Relaxed surfaces of TaW3 (Fm-3m)

Miller indices refer to the conventional cell with roughly a = 6.4 Å. A slab's termination, or an adsorbate's site, needn't be the most stable one. Unless it was free, the lattice is the bulk crystal's, which may come from another functional.

A (110) slab with O added as an adsorbate (OTa8W24), relaxed in r2SCAN with the first 16 atoms held:
33
Lattice="4.5182 6.3897 0 -4.5182 6.3897 0 0 0 21.6773" pbc="T T F"
Ta 0 0 6.185
Ta 0 6.39 6.185
W 0 3.195 6.33
W -2.259 4.768 6.269
W 2.259 4.768 6.269
W -2.259 8.011 6.269
W 2.259 8.011 6.269
W 0 9.585 6.33
W -2.259 6.39 8.424
W 2.259 6.39 8.424
W 0 1.59 8.454
Ta -2.259 3.195 8.478
Ta 2.259 3.195 8.478
W 0 4.8 8.454
W 0 7.979 8.454
W 0 11.19 8.454
W -2.256 4.785 10.726
W 2.252 4.787 10.731
Ta 0.001 6.397 10.689
W -2.266 7.992 10.731
W 2.263 7.995 10.726
Ta 0.001 12.772 10.689
W -0.001 3.195 10.755
W 0.003 9.585 10.761
W -2.264 6.38 12.843
W 2.254 6.399 12.843
W 0.006 7.955 12.902
W 0.006 11.214 12.902
W 0.001 1.579 12.957
W 0.001 4.811 12.957
Ta -2.209 9.585 12.991
Ta 2.241 9.585 13.027
O -0.446 3.195 14.137

A (110) slab with O added as an adsorbate (OTa8W24), relaxed in r2SCAN with the first 16 atoms held:
33
Lattice="4.5182 6.3897 0 -4.5182 6.3897 0 0 0 21.6773" pbc="T T F"
Ta 0 0 6.185
Ta 0 6.39 6.185
W 0 3.195 6.33
W -2.259 4.768 6.269
W 2.259 4.768 6.269
W -2.259 8.011 6.269
W 2.259 8.011 6.269
W 0 9.585 6.33
W -2.259 6.39 8.424
W 2.259 6.39 8.424
W 0 1.59 8.454
Ta -2.259 3.195 8.478
Ta 2.259 3.195 8.478
W 0 4.8 8.454
W 0 7.979 8.454
W 0 11.19 8.454
W -2.257 4.783 10.737
W 2.264 4.787 10.717
Ta -4.507 6.39 10.703
Ta -0.001 6.393 10.705
W -2.249 7.997 10.711
W 2.267 7.992 10.716
W 0.004 3.187 10.753
W 0 9.583 10.754
W 2.288 6.396 12.844
W 0.008 1.576 12.897
W 0.081 4.813 12.886
W -2.248 6.387 12.911
W -0.012 7.959 12.897
W -0.04 11.204 12.929
Ta -2.255 3.213 13.028
Ta -2.242 9.579 12.982
O -2.865 4.841 14.122

A (110) slab with O added as an adsorbate (OTa8W24), relaxed in r2SCAN with the first 16 atoms held:
33
Lattice="4.5182 6.3897 0 -4.5182 6.3897 0 0 0 21.6773" pbc="T T F"
Ta 0 0 6.185
Ta 0 6.39 6.185
W 0 3.195 6.33
W -2.259 4.768 6.269
W 2.259 4.768 6.269
W -2.259 8.011 6.269
W 2.259 8.011 6.269
W 0 9.585 6.33
W -2.259 6.39 8.424
W 2.259 6.39 8.424
W 0 1.59 8.454
Ta -2.259 3.195 8.478
Ta 2.259 3.195 8.478
W 0 4.8 8.454
W 0 7.979 8.454
W 0 11.19 8.454
W -2.259 4.765 10.702
W 2.259 4.804 10.706
Ta -4.505 6.393 10.71
Ta -0.013 6.393 10.71
W -2.259 7.998 10.723
W 2.259 7.994 10.731
W 0.004 3.194 10.759
W -0.004 9.584 10.759
W 2.259 6.402 12.831
W -0.006 1.573 12.938
W -0.017 4.813 12.899
W -2.259 6.344 12.902
W 0.006 7.963 12.938
W 0.017 11.203 12.899
Ta 2.259 3.228 13.002
Ta 2.259 9.559 12.979
O -2.259 7.933 14.11
